Relaxed surfaces of Li3SnGe2 (Cmcm)

Miller indices refer to the conventional cell with roughly a = 3.5 Å, b = 10.2 Å, c = 12.6 Å. A slab's termination, or an adsorbate's site, needn't be the most stable one. Unless it was free, the lattice is the bulk crystal's, which may come from another functional.

A (010) slab (8 Ge, 12 Li and 4 Sn atoms), relaxed in r2SCAN+rVV10:
24
Lattice="3.4828 0 0 0 12.4024 0 0 0 22.6895" pbc="T T F"
Li 0 3.101 7.328
Li 0 6.991 7.311
Li 0 11.612 7.311
Sn 1.741 9.302 7.693
Ge 1.741 1.063 7.994
Ge 1.741 5.138 7.994
Ge 1.741 7.205 9.534
Ge 1.741 11.399 9.534
Sn 1.741 3.101 9.8
Li 0 9.302 10.136
Li 0 0.868 10.41
Li 0 5.333 10.41
Li 1.741 7.069 12.28
Li 1.741 11.535 12.28
Li 1.741 3.101 12.553
Sn 0 9.302 12.889
Ge 0 1.004 13.156
Ge 0 5.197 13.156
Ge 0 7.265 14.695
Ge 0 11.339 14.695
Sn 0 3.101 14.997
Li 1.741 0.79 15.379
Li 1.741 5.411 15.379
Li 1.741 9.302 15.362

A (110) slab (16 Ge, 24 Li and 8 Sn atoms), relaxed in r2SCAN+rVV10 with the first 18 atoms held:
48
Lattice="5.4352 0 0 0 12.4024 0 0 0 26.5254" pbc="T T F"
Sn 2.906 3.101 11.324
Ge 3.006 7.19 11.358
Ge 3.006 11.414 11.358
Ge 4.517 0.988 11.869
Ge 4.517 5.213 11.869
Sn 4.617 9.302 11.902
Li 1.659 0.886 12.74
Li 1.659 5.315 12.74
Li 1.797 9.302 12.787
Li 4.61 3.101 13.738
Li 4.748 7.087 13.785
Li 4.748 11.516 13.785
Sn 1.79 3.101 14.623
Ge 1.89 7.19 14.657
Ge 1.89 11.414 14.657
Ge 3.401 0.988 15.168
Ge 3.401 5.213 15.168
Sn 3.501 9.302 15.202
Li 1.183 3.101 7.535
Li 1.332 7.054 7.482
Li 1.332 11.55 7.482
Sn 3.869 3.101 7.986
Ge 3.913 7.139 8.187
Ge 3.913 11.464 8.187
Sn 0.005 9.302 8.589
Ge 5.36 1.007 8.817
Ge 5.36 5.194 8.817
Li 2.566 0.945 9.491
Li 2.566 5.256 9.491
Li 2.679 9.302 9.5
Li 0.269 3.101 10.517
Li 0.43 7.143 10.542
Li 0.43 11.461 10.542
Li 0.541 0.942 15.983
Li 0.541 5.259 15.983
Li 0.703 9.302 16.009
Li 3.727 3.101 17.026
Li 3.841 7.146 17.034
Li 3.841 11.457 17.034
Ge 1.046 7.208 17.708
Ge 1.046 11.395 17.708
Sn 0.967 3.101 17.936
Ge 2.494 0.938 18.339
Ge 2.494 5.263 18.339
Sn 2.538 9.302 18.539
Li 5.075 0.853 19.043
Li 5.075 5.349 19.043
Li 5.224 9.302 18.991

A (111) slab (16 Ge, 24 Li and 8 Sn atoms), relaxed in r2SCAN+rVV10 with the first 18 atoms held:
48
Lattice="5.4352 0 0 1.1159 12.8337 0 0 0 27.708" pbc="T T F"
Li 5.864 5.867 11.398
Li 2.775 12.128 11.983
Ge 4.517 3.7 12.253
Ge 3.006 5.741 12.267
Li 5.864 10.147 12.537
Li 1.659 3.575 13.121
Sn 4.617 7.643 13.337
Ge 3.006 9.824 13.353
Li 4.61 1.178 13.517
Li 1.797 7.415 14.191
Sn 1.79 0.95 14.371
Ge 4.517 11.603 14.355
Li 4.748 5.018 14.587
Li 1.659 11.28 15.171
Ge 3.401 2.852 15.441
Ge 1.89 4.893 15.455
Li 4.748 9.299 15.725
Li 0.543 2.726 16.31
Sn 4.218 2.321 8.173
Li 1.544 2.377 8.181
Li 1.591 6.488 8.351
Ge 0.235 0.113 8.71
Li 4.037 12.517 8.717
Ge 4.217 6.41 8.977
Li 1.782 10.491 9.075
Ge 5.614 4.362 9.287
Li 2.85 4.342 9.967
Sn 5.686 8.373 9.977
Ge 4.061 10.438 10.501
Li 0.267 2.002 10.699
Li 2.887 8.017 10.885
Ge 5.689 12.361 10.996
Sn 2.883 1.713 11.15
Sn 3.524 6.88 16.558
Ge 1.833 9.066 16.712
Li 3.52 0.576 16.823
Li 0.705 6.591 17.009
Ge 3.462 10.989 17.207
Sn 0.721 0.22 17.731
Li 3.556 4.251 17.741
Ge 0.793 4.231 18.421
Li 5.741 10.936 18.633
Ge 2.19 2.183 18.731
Ge 6.172 8.48 18.998
Li 3.486 8.91 18.991
Li 4.816 2.105 19.357
Li 4.863 6.216 19.527
Sn 2.189 6.272 19.535

A (112) slab (16 Ge, 24 Li and 8 Sn atoms), relaxed in r2SCAN+rVV10 with the first 20 atoms held:
48
Lattice="5.4352 0 0 2.2318 14.0485 0 0 0 26.0896" pbc="T T F"
Sn 2.906 0.549 10.834
Li 3.891 11.977 11.044
Li 6.98 9.922 11.134
Sn 5.733 7.301 11.344
Ge 4.122 9.422 11.855
Li 5.864 4.462 11.966
Li 2.913 6.886 12.125
Ge 4.517 2.158 12.307
Ge 3.006 4.143 12.784
Li 6.842 13.463 12.965
Li 1.659 1.839 13.124
Ge 5.633 10.927 13.235
Sn 4.022 13.048 13.746
Li 5.864 8.372 14.047
Li 2.775 10.427 13.957
Sn 4.617 5.752 14.257
Ge 3.006 7.872 14.768
Li 4.748 2.912 14.879
Li 1.797 5.336 15.038
Ge 3.401 0.608 15.219
Li 1.427 1.877 7.715
Sn 4.112 1.773 8.01
Li 5.013 13.008 8.042
Ge 2.358 13.514 8.053
Li 2.599 10.921 8.304
Sn 6.605 8.456 8.634
Li 3.877 7.917 8.839
Li 1.564 5.738 8.907
Ge 5.584 3.591 9.34
Ge 5.066 10.484 9.403
Ge 4.114 5.492 10.003
Li 2.767 3.257 10.201
Ge 6.729 12.484 10.165
Li 0.307 1.047 10.312
Li 0.499 0.335 15.795
Ge 4.687 9.704 15.757
Ge 1.96 2.636 15.86
Li 5.968 12.102 15.88
Sn 3.18 11.675 16.75
Li 1.723 9.315 16.861
Sn 3.75 4.65 16.964
Li 4.96 7.337 17.047
Ge 2.246 6.872 17.145
Ge 4.666 13.678 17.738
Li 0.988 4.308 17.908
Ge 1.007 1.642 18.079
Li 3.746 2.039 18.056
Li 7.268 13.439 18.463
